Relaxed point defects in GeSi (P21)

Each is one defect in a periodic cell, named by the atoms that it adds and removes. Nearby atoms may have rearranged, and its site needn't be the most stable one. Unless it was free, the lattice is the bulk crystal's, which may come from another functional.

One interstitial Ge atom (Ge33Si32, charge -3, atomic moments summing to 0.3 μB), loosely relaxed in r2SCAN:
65
Lattice="0 11.0996 0 -11.098 5.5498 -0.0005 -0.0014 5.5498 11.0985" pbc="T T T"
Ge -1.337 4.225 0.006
Ge -1.328 9.801 0.031
Ge -4.12 12.47 0.065
Ge -8.31 5.572 1.393
Si -2.76 5.591 1.358
Si -11.06 8.397 1.408
Ge -5.48 8.397 1.447
Ge -8.334 11.136 1.401
Si -11.04 13.927 1.377
Ge -5.489 13.958 1.436
Si -2.751 11.11 1.454
Ge -1.379 7.013 2.698
Si -9.667 15.277 2.724
Si -4.103 4.314 2.764
Ge -6.889 6.966 2.838
Si -9.703 9.735 2.776
Si -4.074 9.775 2.847
Ge -6.84 12.467 2.827
Ge -1.39 12.593 2.77
Ge -11.07 11.14 4.15
Si -2.796 14.022 4.117
Ge -11.042 16.645 4.125
Si -5.466 5.601 4.212
Ge -8.313 8.398 4.225
Si -2.747 8.353 4.17
Ge -8.281 13.938 4.161
Si -5.433 11.091 4.276
Si -1.38 4.205 5.523
Si -1.357 9.681 5.521
Si -4.192 12.673 5.498
Si -4.163 7.072 5.566
Si -6.866 9.775 5.631
Si -9.649 12.519 5.551
Si -6.893 15.353 5.559
Si -9.698 18.062 5.576
Ge -1.967 12.004 6.228
Ge -3.709 10.096 6.259
Ge -2.753 5.632 6.872
Si -8.236 11.207 6.891
Ge -11.09 13.857 6.921
Si -5.578 13.937 6.892
Si -8.331 16.675 6.885
Si -5.679 8.229 6.973
Ge -11.022 19.543 6.96
Si -6.928 12.595 8.248
Si -1.343 6.922 8.32
Ge -9.593 9.864 8.333
Ge -9.695 15.311 8.308
Ge -4.172 15.317 8.261
Si -7.048 18.026 8.291
Si -1.281 12.606 8.386
Ge -4.31 9.537 8.468
Ge -2.698 8.264 9.738
Si -11.07 11.173 9.697
Ge -5.599 11.189 9.662
Si -8.293 13.897 9.654
Ge -2.74 13.949 9.69
Si -11.095 16.704 9.673
Ge -5.586 16.713 9.675
Si -8.291 19.444 9.662
Ge -6.925 9.738 11.068
Ge -4.123 12.534 11.094
Ge -9.7 12.577 11.079
Ge -6.944 15.266 11.087
Ge -9.708 18.106 11.051

One interstitial Si atom (Ge32Si33, charge -2), loosely relaxed in r2SCAN:
65
Lattice="0 11.0996 0 -11.098 5.5498 -0.0005 -0.0014 5.5498 11.0985" pbc="T T T"
Ge -6.933 4.201 0.04
Ge -1.361 9.807 0.044
Ge -9.747 12.542 0.029
Ge -4.199 12.54 0.049
Ge -1.393 4.221 0.052
Ge -4.135 6.932 0.051
Ge -7.015 9.755 0.183
Ge -8.379 5.592 1.418
Si -11.094 8.368 1.408
Si -2.837 11.11 1.408
Si -11.084 13.956 1.428
Si -2.78 5.574 1.481
Ge -5.506 8.342 1.483
Ge -5.467 14.021 1.53
Ge -8.486 11.112 1.567
Ge -1.449 12.556 2.737
Ge -1.396 7.022 2.802
Si -4.139 9.754 2.829
Ge -6.926 12.534 2.84
Si -9.728 15.286 2.807
Si -4.125 4.296 2.929
Ge -6.936 6.942 2.875
Si -9.838 9.706 2.874
Ge -8.369 8.393 4.24
Si -2.794 8.386 4.202
Si -5.531 11.097 4.156
Ge -0.039 11.129 4.155
Si -2.783 13.933 4.202
Si -5.537 5.601 4.286
Ge -0.022 5.577 4.256
Ge -8.303 13.975 4.264
Si -1.389 9.717 5.55
Si -4.14 12.462 5.452
Si -1.426 4.199 5.591
Si -4.188 7.032 5.554
Si -6.936 9.833 5.569
Si -9.669 12.505 5.608
Si -9.807 18.1 5.565
Si -6.866 15.365 5.695
Si -5.563 8.418 6.837
Si -5.48 13.763 6.803
Si -8.388 16.767 6.848
Ge -2.767 5.636 6.909
Ge -2.733 11.159 6.906
Ge -11.092 13.895 6.948
Si -8.298 11.169 6.976
Ge -0.01 13.957 6.989
Si -6.974 18.177 8.08
Ge -4.041 15.13 8.18
Ge -4.195 9.762 8.28
Si -1.337 12.494 8.344
Si -6.906 12.583 8.265
Ge -9.69 15.378 8.339
Si -1.365 6.957 8.354
Ge -9.619 9.762 8.448
Ge -6.272 15.876 8.502
Si -8.209 13.998 9.643
Si -0.001 5.636 9.721
Ge -2.778 8.343 9.692
Ge -5.6 11.181 9.685
Si -0.024 11.153 9.729
Ge -2.702 13.85 9.744
Si -8.173 19.309 9.785
Si -6.369 17.45 10.421
Ge -9.694 12.614 11.057

One interstitial Si atom (Ge32Si33, charge -4), loosely relaxed in r2SCAN:
65
Lattice="0 11.0996 0 -11.098 5.5498 -0.0005 -0.0014 5.5498 11.0985" pbc="T T T"
Ge -1.335 4.236 0.011
Ge -1.33 9.793 0.017
Ge -4.113 12.467 0.067
Ge -8.301 5.572 1.386
Si -2.754 5.609 1.369
Si -11.053 8.394 1.402
Ge -8.336 11.134 1.399
Si -11.047 13.923 1.374
Ge -5.482 13.961 1.436
Ge -5.472 8.401 1.453
Si -2.747 11.098 1.455
Ge -1.394 7.045 2.732
Si -9.663 15.279 2.707
Si -4.089 4.315 2.767
Ge -6.887 6.965 2.842
Si -9.707 9.736 2.779
Ge -6.828 12.464 2.832
Ge -1.38 12.585 2.77
Si -4.071 9.783 2.864
Si -2.781 14.018 4.114
Ge -11.027 16.638 4.111
Si -5.46 5.6 4.214
Ge -8.316 8.397 4.23
Si -2.75 8.401 4.234
Ge -11.071 11.146 4.154
Ge -8.279 13.939 4.154
Si -5.417 11.102 4.305
Si -1.382 4.206 5.524
Si -4.151 12.69 5.518
Si -4.166 7.074 5.576
Si -1.327 9.747 5.557
Si -6.858 9.774 5.635
Si -9.636 12.514 5.553
Si -6.896 15.357 5.559
Si -9.703 18.054 5.573
Ge -3.763 10.169 6.302
Si -2.033 11.905 6.273
Ge -2.752 5.633 6.866
Si -8.228 11.198 6.882
Ge -11.08 13.855 6.91
Si -5.576 13.94 6.877
Si -8.339 16.671 6.877
Ge -11.043 19.521 6.942
Si -5.692 8.212 6.963
Si -6.92 12.588 8.236
Si -1.339 6.925 8.313
Ge -9.604 9.856 8.321
Si -1.307 12.575 8.338
Ge -9.685 15.302 8.308
Ge -4.183 15.327 8.257
Si -7.065 18.023 8.288
Ge -4.34 9.5 8.489
Si -0.002 11.151 9.648
Si -8.276 13.889 9.644
Ge -2.688 8.259 9.736
Si -11.074 11.173 9.683
Ge -5.599 11.192 9.653
Ge -2.741 13.944 9.658
Ge -5.595 16.726 9.67
Si -8.294 19.443 9.653
Ge -9.714 18.101 11.041
Ge -6.92 9.737 11.06
Ge -4.118 12.539 11.089
Ge -9.692 12.572 11.066
Ge -6.939 15.266 11.086

One interstitial Si atom (Ge32Si33, charge +1, atomic moments summing to 0.4 μB), loosely relaxed in r2SCAN:
65
Lattice="0 11.0996 0 -11.098 5.5498 -0.0005 -0.0014 5.5498 11.0985" pbc="T T T"
Si -1.325 1.367 -0.001
Ge -1.384 4.264 0.022
Ge -4.152 6.949 0.034
Ge -1.35 9.719 0.047
Ge -4.181 12.507 0.03
Ge -8.344 5.528 1.428
Si -2.808 5.575 1.449
Ge -5.536 8.374 1.437
Ge -8.35 11.115 1.403
Si -11.065 13.898 1.437
Si -11.078 8.382 1.454
Si -2.797 11.094 1.488
Ge -5.535 13.954 1.456
Si -4.151 4.241 2.841
Ge -6.923 6.943 2.835
Ge -1.422 6.998 2.793
Si -9.719 9.755 2.808
Ge -6.924 12.492 2.832
Si -9.732 15.252 2.797
Si -4.192 9.751 2.869
Ge -1.421 12.554 2.888
Si -5.522 5.57 4.224
Ge -0.007 5.565 4.205
Ge -8.339 8.376 4.211
Si -2.817 8.372 4.196
Si -5.528 11.12 4.224
Ge -8.332 13.922 4.225
Si -2.852 13.955 4.23
Ge -11.078 16.625 4.22
Si -4.202 7.011 5.546
Si -1.437 9.721 5.546
Si -4.217 12.57 5.539
Si -1.421 4.175 5.552
Si -6.926 9.785 5.57
Si -9.704 12.496 5.587
Si -6.917 15.33 5.583
Si -9.687 18.042 5.58
Ge -2.781 5.61 6.911
Si -5.611 8.343 6.887
Ge -0.022 8.347 6.929
Si -8.292 11.161 6.917
Ge -2.782 11.188 6.882
Si -5.597 13.892 6.909
Ge -0.025 13.862 6.914
Si -8.287 16.708 6.928
Ge -4.291 9.83 8.22
Si -1.367 6.948 8.33
Ge -9.623 9.698 8.268
Si -1.377 12.489 8.33
Si -6.99 12.578 8.271
Ge -9.708 15.347 8.311
Ge -4.188 15.266 8.279
Si -6.943 18.088 8.281
Ge -2.833 8.422 9.606
Si -11.037 11.088 9.627
Si -8.326 13.917 9.637
Ge -5.634 11.21 9.682
Si -0.01 11.166 9.686
Ge -2.762 13.878 9.692
Ge -5.585 16.684 9.665
Si -8.293 19.404 9.682
Ge -6.963 9.716 11.068
Ge -9.667 12.542 11.073
Ge -6.97 15.261 11.078
Ge -9.731 18.092 11.077

One interstitial Si atom (Ge32Si33, charge -1, atomic moments summing to 0.4 μB), loosely relaxed in r2SCAN:
65
Lattice="0 11.0996 0 -11.098 5.5498 -0.0005 -0.0014 5.5498 11.0985" pbc="T T T"
Ge -6.937 4.208 0.035
Ge -4.126 6.932 0.032
Ge -1.37 9.8 0.042
Ge -9.763 12.557 0.013
Ge -1.384 4.227 0.054
Ge -7.022 9.729 0.126
Ge -4.169 12.55 0.056
Ge -8.375 5.596 1.417
Si -11.095 8.376 1.418
Ge -5.482 8.366 1.449
Si -2.822 11.112 1.419
Si -11.092 13.957 1.426
Si -2.772 5.581 1.47
Ge -8.455 11.136 1.522
Ge -5.457 14.027 1.527
Ge -6.924 6.966 2.844
Ge -1.396 7.024 2.8
Si -4.137 9.766 2.833
Ge -6.911 12.534 2.839
Ge -1.438 12.558 2.754
Si -9.733 15.291 2.795
Si -4.11 4.299 2.915
Si -9.803 9.712 2.856
Ge -0.013 5.574 4.237
Ge -8.35 8.39 4.232
Si -2.797 8.385 4.198
Si -5.531 11.092 4.18
Ge -0.018 11.13 4.171
Si -2.782 13.934 4.201
Ge -8.332 13.953 4.234
Si -5.526 5.608 4.25
Si -1.396 9.721 5.541
Si -4.152 12.486 5.462
Si -1.409 4.183 5.579
Si -4.182 7.026 5.55
Si -6.926 9.801 5.586
Si -9.679 12.502 5.604
Si -6.884 15.337 5.607
Si -9.738 18.068 5.577
Si -5.502 13.805 6.808
Ge -2.752 5.629 6.904
Ge -0.003 8.347 6.942
Si -5.551 8.387 6.878
Ge -2.741 11.16 6.904
Si -8.324 16.716 6.899
Si -8.295 11.165 6.965
Ge -11.088 19.475 6.969
Ge -4.052 15.153 8.195
Si -6.988 18.181 8.171
Si -1.372 6.968 8.347
Ge -4.187 9.76 8.29
Si -1.339 12.493 8.334
Si -6.923 12.585 8.264
Ge -9.698 15.355 8.348
Ge -9.66 9.788 8.414
Ge -6.31 15.78 8.682
Si -0.028 5.631 9.717
Ge -2.764 8.355 9.697
Ge -5.599 11.181 9.68
Si -0.027 11.153 9.721
Si -8.273 13.933 9.664
Ge -2.696 13.854 9.731
Si -8.247 19.39 9.767
Si -6.387 17.567 10.474
Ge -9.739 12.584 11.075

One interstitial Si atom (Ge32Si33, charge -3, atomic moments summing to 0.3 μB), loosely relaxed in r2SCAN:
65
Lattice="0 11.0996 0 -11.098 5.5498 -0.0005 -0.0014 5.5498 11.0985" pbc="T T T"
Ge -1.336 4.232 0.014
Ge -1.324 9.794 0.022
Ge -4.12 12.466 0.071
Ge -8.308 5.573 1.389
Si -2.752 5.606 1.369
Si -11.055 8.394 1.405
Ge -5.475 8.398 1.448
Ge -8.336 11.135 1.396
Si -11.044 13.924 1.381
Ge -5.488 13.962 1.436
Si -2.747 11.102 1.454
Ge -1.387 7.034 2.727
Si -9.66 15.275 2.715
Si -4.095 4.316 2.763
Ge -6.886 6.965 2.834
Si -9.704 9.736 2.776
Ge -6.835 12.465 2.826
Ge -1.38 12.585 2.768
Si -4.075 9.779 2.852
Si -2.78 14.022 4.109
Ge -11.025 16.646 4.114
Si -5.462 5.601 4.208
Ge -8.307 8.402 4.223
Si -2.753 8.393 4.214
Ge -11.065 11.146 4.152
Ge -8.277 13.938 4.156
Si -5.42 11.1 4.288
Si -1.379 4.209 5.517
Si -1.35 9.754 5.536
Si -4.148 12.68 5.499
Si -4.166 7.068 5.569
Si -6.858 9.781 5.631
Si -9.649 12.528 5.551
Si -6.888 15.349 5.555
Si -9.69 18.058 5.566
Ge -3.752 10.146 6.296
Si -2.027 11.935 6.269
Ge -2.753 5.632 6.873
Ge 0 8.324 6.914
Si -8.239 11.204 6.889
Si -5.566 13.93 6.885
Si -8.329 16.668 6.883
Ge -11.04 19.517 6.936
Si -5.684 8.222 6.973
Si -6.919 12.585 8.242
Si -1.344 6.932 8.317
Ge -9.61 9.851 8.313
Si -1.303 12.58 8.343
Ge -9.689 15.304 8.308
Ge -4.176 15.318 8.261
Si -7.054 18.023 8.291
Ge -4.327 9.51 8.489
Si -11.07 11.173 9.687
Ge -5.598 11.181 9.67
Si -0.005 11.151 9.661
Si -8.281 13.892 9.651
Ge -2.737 13.94 9.674
Ge -5.587 16.716 9.677
Si -8.301 19.445 9.656
Ge -2.696 8.261 9.752
Ge -9.718 18.104 11.045
Ge -6.931 9.734 11.066
Ge -4.118 12.534 11.093
Ge -9.695 12.574 11.069
Ge -6.94 15.264 11.088

One interstitial Si atom (Ge64Si65, charge +2), relaxed in r2SCAN:
129
Lattice="-11.0965 0 -11.099 11.0994 0 -11.098 11.098 -11.0996 0.0005" pbc="T T T"
Ge 9.688 -9.668 -19.409
Ge 4.168 -4.168 -19.371
Si 1.363 -1.393 -19.418
Si 6.911 -6.917 -19.335
Si 8.307 -8.282 -18.009
Si 5.572 -5.529 -17.983
Ge 2.765 -2.719 -17.991
Ge 0.023 0.001 -18.011
Si 6.902 -9.65 -16.676
Si 9.68 -6.939 -16.65
Si 6.913 -4.114 -16.658
Si -1.414 -1.385 -16.67
Si 12.512 -9.715 -16.621
Si 4.181 -6.887 -16.631
Si 1.41 -4.169 -16.632
Si 4.19 -1.333 -16.626
Ge 8.354 -11.023 -15.32
Si 13.923 -11.042 -15.283
Si 5.522 -8.305 -15.298
Ge 11.101 -8.316 -15.273
Si 2.826 -5.486 -15.294
Ge 8.339 -5.496 -15.287
Ge 0.013 -2.751 -15.284
Si 5.529 -2.757 -15.298
Ge -4.284 -1.292 -14.005
Si 9.728 -9.698 -13.872
Si 15.246 -9.656 -13.916
Si 4.13 -9.645 -13.934
Ge 1.456 -6.93 -13.936
Ge 6.917 -6.933 -13.911
Ge 12.509 -6.877 -13.873
Si -1.366 -4.155 -13.901
Si 9.735 -4.16 -13.867
Si 4.157 -4.11 -13.927
Ge 6.924 -1.388 -13.91
Ge 1.425 -1.323 -13.885
Ge -2.839 -2.667 -12.586
Si 2.823 -2.743 -12.552
Ge 16.625 -11.052 -12.525
Ge 5.491 -11.014 -12.506
Si 11.119 -11.026 -12.527
Si 2.797 -8.322 -12.519
Ge 8.362 -8.305 -12.494
Si 13.889 -8.315 -12.534
Si 0.043 -5.54 -12.534
Ge 5.53 -5.492 -12.52
Si 11.093 -5.497 -12.502
Ge 8.364 -2.766 -12.495
Ge 1.378 -9.667 -11.129
Ge 6.959 -9.697 -11.075
Ge 18.052 -9.724 -11.059
Ge 12.474 -9.643 -11.116
Ge -1.355 -6.966 -11.075
Ge 4.159 -6.944 -11.128
Ge 9.738 -6.874 -11.072
Ge 15.228 -6.943 -11.111
Ge -4.219 -4.158 -11.073
Ge 6.966 -4.158 -11.071
Si -1.408 -4.124 -11.106
Ge 1.464 -4.112 -11.118
Ge 12.464 -4.102 -11.123
Ge -6.969 -1.382 -11.127
Ge 4.158 -1.387 -11.111
Ge -1.362 -1.259 -11.074
Ge 9.738 -1.336 -11.071
Ge 2.743 -11.096 -9.681
Ge 13.851 -11.089 -9.705
Si 0.047 -8.31 -9.667
Ge 5.584 -8.273 -9.662
Si 11.112 -8.273 -9.697
Ge 16.665 -8.286 -9.68
Ge 2.787 -5.575 -9.663
Si 8.32 -5.541 -9.668
Ge 13.835 -5.543 -9.697
Si 0.053 -2.704 -9.668
Ge 5.594 -2.727 -9.67
Si 11.113 -2.731 -9.695
Si 8.322 0.001 -9.666
Si 8.298 -11.066 -9.643
Si -2.814 -5.582 -9.627
Ge -5.544 -2.694 -9.642
Ge 4.188 -9.716 -8.275
Ge 15.274 -9.713 -8.271
Ge 9.695 -9.641 -8.313
Si 1.382 -6.949 -8.308
Si 6.963 -6.878 -8.275
Si 12.459 -6.935 -8.322
Ge 4.201 -4.155 -8.267
Ge 9.691 -4.105 -8.322
Si -4.141 -1.324 -8.263
Si 1.397 -1.344 -8.279
Si 6.963 -1.333 -8.273
Ge -1.395 -4.109 -8.237
Si 5.585 -11.085 -6.887
Ge 11.1 -11.085 -6.907
Si 16.682 -11.092 -6.902
Ge 2.778 -8.286 -6.888
Si 8.291 -8.271 -6.913
Ge 13.856 -8.273 -6.902
Ge 0.045 -5.577 -6.883
Si 5.591 -5.547 -6.89
Ge 11.108 -5.545 -6.92
Si -2.821 -2.705 -6.889
Ge 2.769 -2.736 -6.894
Si 8.298 -2.728 -6.919
Si 6.918 -9.657 -5.567
Si 9.691 -6.933 -5.571
Si 6.915 -4.103 -5.574
Si -1.406 -1.382 -5.554
Si 12.508 -9.712 -5.53
Si 4.189 -6.884 -5.525
Si 1.415 -4.157 -5.513
Si 4.171 -1.322 -5.539
Ge 8.335 -11.048 -4.195
Si 13.899 -11.048 -4.182
Si 5.52 -8.32 -4.202
Ge 11.081 -8.331 -4.19
Si 2.813 -5.505 -4.181
Ge 8.326 -5.511 -4.207
Ge -0.008 -2.769 -4.17
Si 5.491 -2.775 -4.23
Si 9.739 -9.723 -2.775
Ge 6.914 -6.945 -2.825
Si 4.128 -4.097 -2.827
Ge 1.408 -1.331 -2.778
Ge 5.492 -5.526 -1.454
Si 11.09 -11.056 -1.401
Ge 8.334 -8.349 -1.421
Si 2.782 -2.765 -1.428
